Relaxed surfaces of Sn4WO11 (P-1)

Miller indices refer to the conventional cell with roughly a = 14.5 Å, b = 4.8 Å, c = 5.6 Å, alpha = 90.2°, beta = 83.0°, gamma = 80.8°. A slab's termination, or an adsorbate's site, needn't be the most stable one. Unless it was free, the lattice is the bulk crystal's, which may come from another functional.

A (100) slab (22 O, 8 Sn and 2 W atoms), relaxed in PBEsol:
32
Lattice="4.8215 0 0 -0.0428 5.632 0 0 0 28.693" pbc="T T F"
O 3.114 5.213 7.441
O 0.818 4.051 8.32
O 1.158 1.202 8.404
W 2.085 5.327 8.798
Sn 4.649 2.553 9.166
O 3.562 0.892 9.813
O 3.101 3.747 9.78
O 1.276 5.194 10.831
O 0.663 2.397 10.977
Sn 4.606 0.675 11.661
Sn 2.191 3.562 11.684
O 3.108 1.87 12.472
O 3.704 4.66 12.481
O 0.707 0.603 13.53
O 1.319 3.435 13.563
Sn 2.221 1.75 14.346
Sn 4.61 4.566 14.346
O 3.123 0.064 15.13
O 3.736 2.897 15.163
O 1.334 1.63 16.221
O 0.696 4.472 16.212
Sn 4.657 2.824 17.032
Sn 2.208 5.57 17.009
O 3.779 1.102 17.716
O 3.123 3.937 17.862
O 0.88 2.607 18.88
O 1.298 5.385 18.913
Sn 4.614 0.947 19.527
W 2.315 3.804 19.895
O 3.284 2.297 20.289
O 3.582 5.081 20.373
O 1.285 3.918 21.252
